Relaxed structures from a DFT study of Al(NMe2)3 adsorbed on α-cristobalite SiO2(101) with 2.4 OSiMe3 and 2.4 OH per nm²

They can include metastable forms and reference structures, such as a clean host or a free molecule. Learned potentials proposed many of the starting structures, and made any amorphous part.

A slab (AlC18H66N3O64Si36), relaxed in r2SCAN+rVV10 with the first 40 atoms held:
188
Lattice="12.8567 0 0 -2.0524 12.6918 0 0 0 36" pbc="T T F"
H 7.08 2.814 5
H 3.353 5.987 5
H -0.375 9.16 5
H 8.755 12.333 5
H 1.73 0.184 5.474
H 10.859 3.357 5.474
H 7.132 6.53 5.474
H 3.405 9.703 5.474
O 5.86 1.102 6.332
O 2.133 4.275 6.332
O 11.262 7.448 6.332
O 7.535 10.621 6.332
Si 6.589 2.542 6.355
Si 2.862 5.715 6.355
Si -0.866 8.888 6.355
Si 8.264 12.061 6.355
Si 2.254 0.294 6.843
O 9.267 0.518 6.773
Si 11.383 3.467 6.843
O 5.539 3.691 6.773
Si 7.656 6.64 6.843
O 1.812 6.864 6.773
Si 3.929 9.813 6.843
O 10.941 10.037 6.773
O 0 2.816 6.898
O 9.129 5.989 6.898
O 5.402 9.162 6.898
O 1.675 12.335 6.898
Si 5.232 0.017 7.345
O 2.383 1.84 7.29
Si 1.505 3.19 7.345
O 11.512 5.013 7.29
Si 10.634 6.363 7.345
O 7.785 8.186 7.29
Si 6.907 9.536 7.345
O 4.058 11.358 7.29
O 7.806 2.577 7.414
O 4.078 5.75 7.414
O 0.351 8.923 7.414
O 9.48 12.096 7.414
Si 9.103 1.723 7.837
Si 5.373 4.887 7.846
Si 1.651 8.066 7.842
Si 10.776 11.238 7.845
O 10.412 2.669 7.865
O 6.68 5.84 7.867
O 2.954 9.019 7.865
O -0.773 12.188 7.867
O 5.261 0.662 8.829
O 1.559 3.801 8.846
O 10.691 6.977 8.845
O 6.918 10.169 8.841
O 8.879 1.146 9.323
O 5.163 4.25 9.316
O 1.462 7.457 9.321
O 10.551 10.644 9.328
O 0.529 1.848 10.245
O 9.581 5.038 10.193
O 5.885 8.242 10.24
O 2.177 11.403 10.206
Si 4.864 0.196 10.322
Si 1.145 3.34 10.336
Si 10.255 6.503 10.325
Si 6.521 9.723 10.347
O 11.105 0.606 10.621
O 7.353 3.701 10.719
O 3.654 6.935 10.741
O -0.091 10.118 10.656
Si 9.605 1.179 10.76
Si 5.85 4.291 10.777
Si 2.15 7.508 10.783
Si -1.604 10.656 10.782
O 0.027 4.342 10.931
O 9.146 7.512 10.927
O 3.754 1.188 10.956
O 5.446 10.734 11.005
Si 12.569 0.873 11.247
Si 1.394 10.417 11.228
O 6.161 0.257 11.273
O 2.402 3.395 11.345
Si 8.837 4.061 11.252
O 5.947 5.816 11.3
O 11.514 6.511 11.337
Si 5.157 7.236 11.278
O 7.836 9.759 11.285
O 9.673 2.681 11.375
O 2.181 9.019 11.353
O -1.563 12.157 11.398
O 8.769 0.241 11.757
O 4.975 3.394 11.799
O 1.266 6.572 11.754
Si 9.039 8.843 11.842
O 10.415 9.692 11.768
Si 3.629 2.501 11.901
Si -0.065 5.665 11.86
Si 5.339 12.091 11.875
O 12.484 1.503 12.74
O 8.823 4.747 12.728
O 5.223 7.926 12.724
O 1.352 11.074 12.708
H 12.152 2.402 12.835
H 8.482 5.646 12.789
H 0.934 11.935 12.796
H 3.891 5.472 13.055
H 7.546 2.243 13.339
O 3.364 2.045 13.416
O -0.221 5.209 13.396
O 8.762 8.376 13.36
O 5.111 11.848 13.45
H 5.039 7.395 13.55
H -0.14 8.105 13.725
H 6.22 5.37 13.772
H 5.888 2.021 13.891
H 10.978 7.877 13.874
H 2.73 6.418 13.984
H 3.343 8.89 13.974
C 3.56 5.717 14.069
H 9.36 11.345 14.134
C 6.932 1.927 14.186
H 6.276 10.023 14.317
H 9.846 0.518 14.367
C -0.931 7.747 14.392
H 0.966 3.459 14.541
H 3.179 4.787 14.509
H -0.369 12.265 14.544
H 1.687 9.066 14.589
Si 7.41 0.211 14.721
H 10.687 10.314 14.664
C 5.849 5.462 14.799
Si -0.585 5.974 14.834
N 4.652 6.299 14.848
Si 8.567 9.097 14.849
C 2.744 9.277 14.8
H 2.857 10.366 14.785
Si 2.752 1.767 14.933
H 10.009 4.96 14.894
C 9.657 10.607 14.882
H 0.295 1.887 14.966
H 7.125 2.639 14.994
H 6.286 8.422 15.035
H 1.313 12.005 15.03
C 6.751 9.413 15.084
C 9.202 0.278 15.216
C 1.101 2.587 15.182
H 5.658 4.446 15.161
C 0.437 12.634 15.187
H -0.918 8.395 15.271
H 6.644 5.895 15.411
C 10.876 4.98 15.556
H 11.22 3.948 15.677
H 7.501 12.039 15.659
H 1.535 6.816 15.825
H 8.662 6.884 15.947
H 9.645 11.101 15.856
H 9.331 1.07 15.96
H 3.273 12.393 15.979
H 4.969 2.125 16.057
C 0.827 6.017 16.056
N 3.157 8.714 16.072
H 6.547 9.839 16.069
C 3.936 2.434 16.214
H 1.002 2.909 16.222
H 1.375 5.082 16.158
Al 4.367 7.432 16.231
C 9.022 7.886 16.191
C 4.344 12.278 16.151
H 0.102 12.483 16.218
H 3.909 3.526 16.251
H 4.539 11.216 16.321
H 10.091 7.816 16.386
H 10.566 5.344 16.537
H 0.393 6.253 17.035
H 1.288 8.998 17.014
H 6.646 0.131 17.066
H 8.528 8.188 17.119
H 3.625 2.07 17.197
C 2.357 9.218 17.167
H 2.447 10.309 17.269
H 5.61 5.164 17.564
N 5.282 7.233 17.74
H 2.656 8.763 18.115
C 5.859 5.998 18.223
H 5.13 9.268 18.24
H 6.957 6.058 18.289
C 5.557 8.341 18.63
H 6.64 8.498 18.755
H 5.487 5.746 19.227
H 5.139 8.175 19.634

A slab (AlC18H66N3O64Si36), relaxed in r2SCAN+rVV10 with the first 40 atoms held:
188
Lattice="12.8567 0 0 -2.0524 12.6918 0 0 0 36" pbc="T T F"
H 7.08 2.814 5
H 3.353 5.987 5
H -0.375 9.16 5
H 8.755 12.333 5
H 1.73 0.184 5.474
H 10.859 3.357 5.474
H 7.132 6.53 5.474
H 3.405 9.703 5.474
O 5.86 1.102 6.332
O 2.133 4.275 6.332
O 11.262 7.448 6.332
O 7.535 10.621 6.332
Si 6.589 2.542 6.355
Si 2.862 5.715 6.355
Si -0.866 8.888 6.355
Si 8.264 12.061 6.355
Si 2.254 0.294 6.843
O 9.267 0.518 6.773
Si 11.383 3.467 6.843
O 5.539 3.691 6.773
Si 7.656 6.64 6.843
O 1.812 6.864 6.773
Si 3.929 9.813 6.843
O 10.941 10.037 6.773
O 0 2.816 6.898
O 9.129 5.989 6.898
O 5.402 9.162 6.898
O 1.675 12.335 6.898
Si 5.232 0.017 7.345
O 2.383 1.84 7.29
Si 1.505 3.19 7.345
O 11.512 5.013 7.29
Si 10.634 6.363 7.345
O 7.785 8.186 7.29
Si 6.907 9.536 7.345
O 4.058 11.358 7.29
O 7.806 2.577 7.414
O 4.078 5.75 7.414
O 0.351 8.923 7.414
O 9.48 12.096 7.414
Si 9.106 1.72 7.836
Si 5.376 4.894 7.843
Si 1.648 8.067 7.839
Si 10.776 11.235 7.846
O 10.408 2.675 7.866
O 6.681 5.846 7.866
O 2.956 9.016 7.866
O -0.773 12.185 7.866
O 5.269 0.642 8.839
O 1.542 3.822 8.838
O 10.69 7.001 8.828
O 6.926 10.136 8.857
O 8.922 1.086 9.304
O 5.169 4.304 9.329
O 1.432 7.479 9.323
O 10.553 10.621 9.322
O 0.479 1.9 10.218
O 9.581 5.109 10.228
O 2.139 11.392 10.208
Si 4.834 0.18 10.324
Si 1.113 3.381 10.335
Si 10.258 6.573 10.322
O 5.894 8.236 10.33
Si 6.529 9.723 10.37
O 11.117 0.571 10.744
O 7.363 3.77 10.717
O 3.638 6.935 10.667
O -0.102 10.056 10.671
Si 9.62 1.169 10.755
Si 5.851 4.319 10.791
Si 2.138 7.518 10.771
Si -1.595 10.667 10.773
O 3.713 1.177 10.926
O 0.029 4.415 10.936
O 9.164 7.615 10.887
O 5.437 10.742 10.992
Si 8.861 4.077 11.245
Si 1.373 10.401 11.237
O 6.104 0.231 11.317
Si 12.618 0.902 11.273
O 9.692 2.699 11.263
O 2.399 3.414 11.315
O 11.531 6.607 11.308
Si 5.096 7.219 11.302
O -1.476 12.187 11.31
O 5.901 5.821 11.408
O 2.218 9.028 11.362
O 7.807 9.79 11.355
O 8.713 0.294 11.758
O 4.988 3.359 11.752
O 1.281 6.605 11.775
O 10.391 9.788 11.81
Si 3.618 2.503 11.85
Si -0.082 5.733 11.863
Si 9.047 8.892 11.875
Si 5.322 12.094 11.879
O -0.162 1.633 12.696
O 1.316 11.055 12.721
O 8.882 4.643 12.766
O 4.998 7.796 12.819
H 0.85 11.893 12.809
H 4.573 8.651 12.94
H 8.365 5.431 12.958
H 8.908 12.312 13.058
O 3.39 2.058 13.385
O -0.293 5.381 13.417
O 8.822 8.381 13.375
O 5.12 11.736 13.436
H 12.246 1.308 13.525
H 10.196 2.144 13.494
H 7.542 1.935 13.64
H -0.007 8.476 13.622
H 5.789 1.94 13.715
H 3.621 5.156 13.772
H 11.135 8.169 13.915
H 6.324 9.729 14.011
C 8.731 12.269 14.139
H 6.74 6.213 14.202
H -1.12 12.368 14.225
C 6.688 1.703 14.281
H 0.742 3.518 14.314
H 5.088 4.336 14.305
C -0.725 8.066 14.339
H 7.666 12.059 14.261
H 9.298 11.42 14.529
C 10.292 1.94 14.562
C 4.049 4.546 14.571
H 2.213 12.3 14.725
N 11.184 0.81 14.818
Si 3.153 2.928 14.79
Si -0.254 6.328 14.784
H 2.172 6.821 14.778
Si 8.079 8.193 14.842
H -1.177 10.712 14.827
Si 4.664 12.599 14.789
H 9.287 1.773 14.962
H 1.027 1.929 15.015
H 10.695 2.845 15.021
H 8.244 5.69 15.008
C 7.456 6.445 14.997
C 6.671 9.388 14.984
H 6.74 2.38 15.137
C 1.317 2.986 15.069
H 3.039 10.804 15.133
C -0.851 11.731 15.073
H 0.244 11.705 15.141
H -0.67 8.69 15.233
C 3.031 11.883 15.309
H 4.051 5.146 15.481
C 1.453 6.458 15.516
H 5.82 8.945 15.509
H 6.99 10.268 15.54
H 10.451 5.407 15.617
H 1.829 5.525 15.93
H 6.909 6.349 15.94
C 11.466 5.502 16.007
H 1.071 3.364 16.063
H 9.739 9.569 16.061
H 6.853 12.592 16.107
H 11.832 4.494 16.226
C 9.301 8.575 16.196
Al 12.195 0.758 16.306
H 4.865 1.832 16.287
C 3.799 2.047 16.298
H 1.416 7.192 16.327
H 10.113 7.854 16.261
N -1.432 12.226 16.307
C 5.79 12.417 16.276
H 2.828 12.056 16.366
H 3.254 1.117 16.473
H 5.67 11.448 16.761
H 7.5 0.484 16.99
H 11.422 6.048 16.952
H 3.601 2.705 17.151
H 8.776 8.577 17.156
H 9.811 2.009 17.355
H -1.087 10.471 17.439
C -0.9 11.555 17.472
H 0.189 11.69 17.556
N 11.874 1.811 17.698
C 10.575 2.337 18.062
H 10.57 3.437 18.072
H 1.027 1.836 18.308
H -1.359 11.941 18.385
C 0.057 2.242 18.607
H 0.146 3.34 18.625
H 10.27 1.999 19.063
H -0.14 1.918 19.64

A slab (AlC18H66N3O64Si36), relaxed in r2SCAN+rVV10 with the first 40 atoms held:
188
Lattice="12.8567 0 0 -2.0524 12.6918 0 0 0 36" pbc="T T F"
H 7.08 2.814 5
H 3.353 5.987 5
H -0.375 9.16 5
H 8.755 12.333 5
H 1.73 0.184 5.474
H 10.859 3.357 5.474
H 7.132 6.53 5.474
H 3.405 9.703 5.474
O 5.86 1.102 6.332
O 2.133 4.275 6.332
O 11.262 7.448 6.332
O 7.535 10.621 6.332
Si 6.589 2.542 6.355
Si 2.862 5.715 6.355
Si -0.866 8.888 6.355
Si 8.264 12.061 6.355
Si 2.254 0.294 6.843
O 9.267 0.518 6.773
Si 11.383 3.467 6.843
O 5.539 3.691 6.773
Si 7.656 6.64 6.843
O 1.812 6.864 6.773
Si 3.929 9.813 6.843
O 10.941 10.037 6.773
O 0 2.816 6.898
O 9.129 5.989 6.898
O 5.402 9.162 6.898
O 1.675 12.335 6.898
Si 5.232 0.017 7.345
O 2.383 1.84 7.29
Si 1.505 3.19 7.345
O 11.512 5.013 7.29
Si 10.634 6.363 7.345
O 7.785 8.186 7.29
Si 6.907 9.536 7.345
O 4.058 11.358 7.29
O 7.806 2.577 7.414
O 4.078 5.75 7.414
O 0.351 8.923 7.414
O 9.48 12.096 7.414
Si 9.102 1.719 7.841
Si 5.374 4.89 7.85
Si 1.648 8.07 7.836
O 10.41 2.669 7.867
O 6.681 5.841 7.867
O 2.958 9.014 7.865
Si 10.775 11.233 7.85
O -0.774 12.186 7.865
O 1.52 3.843 8.833
O 10.67 6.998 8.831
O 6.98 10.138 8.847
O 5.303 0.609 8.852
O 8.874 1.121 9.319
O 5.159 4.292 9.335
O 1.409 7.495 9.319
O 10.563 10.628 9.333
O 0.467 1.879 10.153
O 9.585 5.062 10.204
O 5.909 8.197 10.236
O 2.127 11.37 10.217
Si 4.856 0.145 10.334
Si 1.109 3.357 10.319
Si 10.246 6.536 10.317
Si 6.541 9.683 10.332
O 3.63 6.955 10.62
O 11.075 0.592 10.675
O 7.34 3.762 10.728
Si 9.569 1.161 10.774
Si 5.827 4.313 10.808
Si 2.127 7.515 10.76
O -0.127 10.092 10.754
Si -1.632 10.67 10.809
O 3.747 1.175 10.893
O 9.156 7.556 10.928
O 5.423 10.706 10.887
O 0.005 4.324 11.011
Si 12.567 0.91 11.21
Si 5.094 7.23 11.247
O 9.644 2.674 11.346
O 2.395 3.379 11.288
Si 8.84 4.071 11.25
O 11.539 6.561 11.278
Si 1.368 10.409 11.281
O -1.55 12.2 11.343
O 6.096 0.155 11.371
O 5.869 5.822 11.402
O 2.169 9.007 11.396
O 7.774 9.726 11.371
O 1.294 6.539 11.725
O 8.701 0.235 11.762
Si 3.614 2.477 11.844
O 4.967 3.366 11.792
O 10.35 9.76 11.815
Si -0.082 5.705 11.863
Si 9.019 8.842 11.909
Si 5.332 11.995 11.865
O 12.586 1.608 12.673
H 12.279 2.518 12.744
O 8.869 4.708 12.738
O 5.002 7.867 12.733
H 4.704 8.776 12.836
O 1.378 11.086 12.759
H 8.495 5.584 12.87
H 0.979 11.959 12.853
H 9.298 12.103 13.093
O 3.315 1.963 13.335
O -0.292 5.422 13.435
O 8.777 8.317 13.403
H 0.154 8.517 13.354
O 5.205 11.466 13.378
H 11.347 8.265 13.882
H 5.443 1.251 14.011
H 7.162 1.638 14.013
H -1.226 12.167 13.95
H 10.551 2.172 14.125
C 8.892 11.983 14.102
H 2.451 6.644 14.246
C -0.467 8.184 14.189
H 8.553 10.938 14.176
H 8.009 12.617 14.174
H 0.92 3.684 14.4
H 4.016 4.729 14.51
C 6.364 1.148 14.581
H 6.352 9.635 14.565
H 11.062 10.635 14.618
H 7.295 5.791 14.72
Si 0.017 6.467 14.712
H 9.023 2.693 14.845
H 10.407 3.783 14.838
H 2.632 10.857 14.815
C -1.698 11.706 14.832
H 0.684 2.002 14.862
Si 3.06 2.474 14.9
Si 4.793 12.072 14.879
C 10.117 2.731 14.956
H 5.777 8.017 14.958
Si 8.238 8.071 14.958
H -0.296 8.89 15.006
C 1.264 2.906 15.081
H 5.247 3.601 15.063
H 9.021 5.666 15.071
C 1.829 6.491 15.131
N 9.87 12.309 15.116
C 4.21 3.909 15.204
C 6.531 8.766 15.198
C 8.12 6.24 15.283
H 3.353 0.092 15.506
H 6.263 1.692 15.522
C 3.468 10.933 15.513
H 2.153 5.577 15.626
H 3.893 9.932 15.636
H -1.016 11.821 15.678
H 2.021 7.324 15.814
H 8.835 0.355 16
C 3.365 1.037 16.053
H 1.051 3.218 16.107
H 10.839 6.013 16.079
H 10.432 8.529 16.069
H 9.4 9.966 16.075
H 6.888 11.284 16.06
C 6.201 12.127 16.104
N 10.542 2.18 16.226
H 4.109 4.303 16.219
C -0.944 5.853 16.18
C 9.403 8.876 16.167
H 6.397 9.068 16.239
H 12.079 4.783 16.33
H 7.883 6.1 16.342
Al 11.713 0.85 16.384
H 3.085 11.251 16.485
H 4.315 1.096 16.585
H 2.561 0.992 16.794
H -0.616 6.376 17.084
H 5.759 12.139 17.106
H 8.75 2.632 17.249
H 9.067 8.631 17.18
C 9.838 2.783 17.337
H 10.006 3.868 17.392
H 10.839 11.319 17.775
N 12.677 0.713 17.875
H 10.158 2.344 18.285
H -0.232 2.769 18.294
C -1.71 12.161 18.398
H -0.609 12.163 18.442
C 0.175 1.842 18.706
H 1.267 1.963 18.786
H 10.786 11.97 19.419
H -0.21 1.735 19.731

A slab (AlC18H66N3O64Si36), relaxed in r2SCAN+rVV10 with the first 40 atoms held:
188
Lattice="12.8567 0 0 -2.0524 12.6918 0 0 0 36" pbc="T T F"
H 7.08 2.814 5
H 3.353 5.987 5
H -0.375 9.16 5
H 8.755 12.333 5
H 1.73 0.184 5.474
H 10.859 3.357 5.474
H 7.132 6.53 5.474
H 3.405 9.703 5.474
O 5.86 1.102 6.332
O 2.133 4.275 6.332
O 11.262 7.448 6.332
O 7.535 10.621 6.332
Si 6.589 2.542 6.355
Si 2.862 5.715 6.355
Si -0.866 8.888 6.355
Si 8.264 12.061 6.355
Si 2.254 0.294 6.843
O 9.267 0.518 6.773
Si 11.383 3.467 6.843
O 5.539 3.691 6.773
Si 7.656 6.64 6.843
O 1.812 6.864 6.773
Si 3.929 9.813 6.843
O 10.941 10.037 6.773
O 0 2.816 6.898
O 9.129 5.989 6.898
O 5.402 9.162 6.898
O 1.675 12.335 6.898
Si 5.232 0.017 7.345
O 2.383 1.84 7.29
Si 1.505 3.19 7.345
O 11.512 5.013 7.29
Si 10.634 6.363 7.345
O 7.785 8.186 7.29
Si 6.907 9.536 7.345
O 4.058 11.358 7.29
O 7.806 2.577 7.414
O 4.078 5.75 7.414
O 0.351 8.923 7.414
O 9.48 12.096 7.414
Si 9.104 1.721 7.84
Si 5.377 4.892 7.839
Si 1.647 8.067 7.839
Si 10.776 11.236 7.846
O 10.412 2.669 7.865
O 6.68 5.846 7.865
O 2.955 9.018 7.865
O -0.774 12.19 7.867
O 5.242 0.64 8.844
O 1.51 3.805 8.846
O 10.759 6.989 8.823
O 6.921 10.143 8.86
O 8.899 1.132 9.326
O 5.192 4.261 9.31
O 1.433 7.472 9.318
O 10.558 10.636 9.327
O 9.698 5.013 10.162
O 0.586 1.857 10.336
Si 10.315 6.501 10.291
O 5.863 8.233 10.272
O 2.188 11.402 10.286
Si 4.884 0.191 10.356
Si 1.179 3.36 10.364
Si 6.54 9.694 10.373
O 11.152 0.599 10.604
O -0.08 10.084 10.649
O 7.443 3.757 10.65
Si 5.932 4.312 10.744
O 3.638 6.903 10.657
Si 9.651 1.166 10.753
Si 2.148 7.508 10.761
O 9.168 7.508 10.799
Si -1.595 10.628 10.78
O 3.8 1.178 11.04
O 0.08 4.339 11.039
O 5.489 10.716 11.062
Si 8.922 4.066 11.224
O 6.216 0.253 11.263
Si 12.6 0.849 11.284
O 2.52 3.451 11.254
O 5.979 5.829 11.295
O 11.551 6.543 11.322
Si 5.11 7.193 11.259
O 7.841 9.684 11.33
Si 1.386 10.391 11.265
O 9.722 2.667 11.363
O 2.223 9.013 11.356
O -1.531 12.128 11.399
O 8.824 0.235 11.772
O 5.11 3.367 11.753
O 1.291 6.593 11.762
Si 9.075 8.761 11.817
O 10.419 9.664 11.758
Si 3.716 2.561 11.88
Si -0.048 5.707 11.905
Si 5.388 12.1 11.889
O 8.915 4.733 12.703
O 12.467 1.417 12.797
H 8.553 5.62 12.814
O 5.077 7.723 12.775
O 1.273 11.003 12.766
H 12.078 2.289 12.913
H 0.714 11.781 12.865
H 4.359 8.246 13.159
H 2.698 5.42 13.305
O 8.899 8.131 13.279
O 3.44 2.274 13.441
O -0.23 5.368 13.462
O 5.126 11.881 13.469
H 4.392 5.049 13.641
H 7.954 2.179 13.662
H 11.201 8.197 13.741
H 0.105 8.363 13.747
H 6.217 9.475 13.717
H 6.198 2.101 13.755
C 3.384 5.047 14.065
H 6.623 6.322 14.14
H 3.91 9.813 14.064
C 7.115 1.905 14.311
C -0.76 8.035 14.334
H 7.495 10.544 14.284
H 2.589 11.818 14.444
H 0.533 3.374 14.473
C 6.917 9.651 14.527
Si 3.011 3.329 14.675
Si 8.073 8.238 14.725
H 2.399 9.134 14.673
Si 7.368 0.13 14.805
Si -0.495 6.27 14.848
H 9.801 0.165 14.871
H 4.694 0.842 14.889
H 3.393 5.758 14.891
C 3.453 9.293 14.912
H 10.074 5.348 15.016
C 7.224 6.603 15.007
H 3.927 8.312 15.026
H 1.128 1.819 15.055
C 1.259 2.901 15.132
H 7.16 2.586 15.164
H 7.925 5.797 15.232
H -0.81 8.684 15.211
C 2.708 12.517 15.27
H 6.352 9.827 15.448
C 9.023 0.041 15.63
H 1.762 6.945 15.622
C 10.949 5.379 15.667
H 11.257 4.344 15.844
H 6.539 6.691 15.855
H 9.754 9.582 15.942
N 4.022 12.272 15.945
H 5.117 3.224 16.003
C 0.955 6.326 16.017
H 1.908 12.354 15.993
C 9.251 8.628 16.112
H 0.861 10.153 16.077
C 4.051 3.101 16.202
H 1.031 3.193 16.158
H 7.169 11.814 16.175
H 9.116 0.886 16.319
H 1.359 5.359 16.309
H 10.012 7.866 16.268
H 10.662 5.805 16.63
Al 3.75 10.314 16.581
H 3.885 2.153 16.711
H 3.76 3.897 16.895
H 0.597 6.822 16.927
H 6.048 1.47 16.959
H 8.675 8.719 17.038
C 6.134 0.407 17.184
C 0.898 10.284 17.161
H 4.469 7.84 17.285
H 0.296 11.18 17.407
H 0.368 9.428 17.615
N 5.209 9.799 17.558
N 2.258 10.385 17.623
H 7.07 0.231 17.708
H 5.308 0.116 17.835
H 6.143 7.92 17.86
C 5.152 8.399 17.933
H 6.243 11.533 18.162
H 7.15 10.039 18.349
C 6.14 10.479 18.418
H 4.807 8.252 18.971
C 2.316 10.514 19.059
H 3.354 10.544 19.399
H 1.815 11.43 19.425
H 5.857 10.427 19.486
H 1.824 9.67 19.569

A slab (C12H48O64Si36), relaxed in r2SCAN+rVV10 with the first 40 atoms held:
160
Lattice="12.8567 0 0 -2.0524 12.6918 0 0 0 29" pbc="T T F"
H 7.08 2.814 5
H 3.353 5.987 5
H -0.375 9.16 5
H 8.755 12.333 5
H 1.73 0.184 5.474
H 10.859 3.357 5.474
H 7.132 6.53 5.474
H 3.405 9.703 5.474
O 5.86 1.102 6.332
O 2.133 4.275 6.332
O 11.262 7.448 6.332
O 7.535 10.621 6.332
Si 6.589 2.542 6.355
Si 2.862 5.715 6.355
Si -0.866 8.888 6.355
Si 8.264 12.061 6.355
Si 2.254 0.294 6.843
O 9.267 0.518 6.773
Si 11.383 3.467 6.843
O 5.539 3.691 6.773
Si 7.656 6.64 6.843
O 1.812 6.864 6.773
Si 3.929 9.813 6.843
O 10.941 10.037 6.773
O 0 2.816 6.898
O 9.129 5.989 6.898
O 5.402 9.162 6.898
O 1.675 12.335 6.898
Si 5.232 0.017 7.345
O 2.383 1.84 7.29
Si 1.505 3.19 7.345
O 11.512 5.013 7.29
Si 10.634 6.363 7.345
O 7.785 8.186 7.29
Si 6.907 9.536 7.345
O 4.058 11.358 7.29
O 7.806 2.577 7.414
O 4.078 5.75 7.414
O 0.351 8.923 7.414
O 9.48 12.096 7.414
Si 9.103 1.723 7.839
Si 1.649 8.068 7.835
Si 10.779 11.237 7.847
O 10.412 2.67 7.866
Si 5.376 4.889 7.854
O 6.68 5.844 7.865
O 2.956 9.017 7.866
O -0.773 12.19 7.866
O 5.275 0.654 8.828
O 1.537 3.804 8.846
O 10.683 6.98 8.836
O 6.921 10.147 8.851
O 8.885 1.139 9.323
O 5.185 4.294 9.344
O 1.426 7.469 9.31
O 10.582 10.641 9.334
O 9.571 5.061 10.235
O 2.152 11.414 10.217
Si 4.845 0.205 10.316
O 0.474 1.879 10.258
Si 1.106 3.363 10.34
Si 10.239 6.532 10.321
O 5.886 8.234 10.302
Si 6.522 9.718 10.359
O 11.087 0.59 10.671
O 3.637 6.921 10.655
O -0.082 10.112 10.733
Si 9.591 1.181 10.771
O 7.343 3.751 10.791
Si 5.834 4.323 10.829
Si 2.141 7.508 10.752
Si -1.593 10.67 10.799
O 3.734 1.221 10.895
O -0.004 4.377 10.936
O 9.133 7.564 10.882
O 5.422 10.724 10.991
O 6.129 0.252 11.288
Si 12.558 0.881 11.273
O 2.366 3.409 11.344
Si 8.843 4.078 11.302
O 11.509 6.576 11.314
Si 5.093 7.228 11.294
O 2.229 9.018 11.332
O 7.815 9.776 11.325
Si 1.417 10.413 11.259
O 9.663 2.684 11.372
O 5.9 5.836 11.405
O -1.543 12.18 11.389
O 1.267 6.589 11.738
O 8.733 0.25 11.759
O 4.941 3.402 11.808
Si -0.088 5.715 11.847
Si 9.04 8.857 11.847
O 10.4 9.73 11.782
Si 3.597 2.506 11.875
Si 5.316 12.084 11.866
O 12.502 1.488 12.777
O 8.885 4.716 12.793
O 4.992 7.831 12.797
O 1.456 11.023 12.76
H 12.122 2.363 12.903
H 8.536 5.604 12.921
H 4.613 8.708 12.911
H 1.008 11.859 12.924
O 8.794 8.34 13.349
O 3.33 1.984 13.364
H 7.477 2.16 13.42
O -0.261 5.335 13.398
O 5.096 11.762 13.426
H 0.2 8.469 13.644
H 5.79 1.874 13.844
H 11.369 8.063 13.96
C 6.812 1.811 14.214
H 9.301 11.301 14.178
H 0.999 3.52 14.338
H 2.428 6.684 14.297
C -0.478 8.017 14.372
H 6.344 9.981 14.398
H -0.569 12.385 14.431
H 9.734 0.477 14.489
Si 7.304 0.096 14.74
H 10.665 10.315 14.702
Si 0.039 6.267 14.755
Si 2.703 1.789 14.886
Si 8.589 9.013 14.861
C 9.623 10.563 14.917
H 6.914 2.516 15.043
H 6.241 8.345 15.049
H 0.274 2.135 15.147
C 1.151 2.784 15.126
C 1.862 6.286 15.143
C 6.775 9.295 15.129
H 1.043 11.988 15.067
C 0.211 12.689 15.137
C 9.072 0.187 15.309
H -0.446 8.642 15.269
H 2.265 5.302 15.385
H 7.384 11.941 15.724
H 10.844 5.406 15.809
H 3.128 12.021 15.759
H 4.273 3.396 15.913
H 9.587 11.043 15.898
H 8.715 6.805 15.964
H 2.049 6.941 15.999
H 9.158 0.953 16.086
H 4.869 1.751 16.131
C 3.971 2.366 16.12
H 1.202 3.317 16.077
C 11.887 5.501 16.116
H 10.248 7.665 16.134
C 9.167 7.786 16.13
H 6.593 9.702 16.127
C 4.174 12.055 16.067
H -0.222 12.581 16.137
H 4.49 11.029 16.273
H -0.605 4.502 16.353
H -0.94 6.097 17.031
H 4.237 12.619 17
H 3.536 2.343 17.123
H 8.865 8.12 17.127
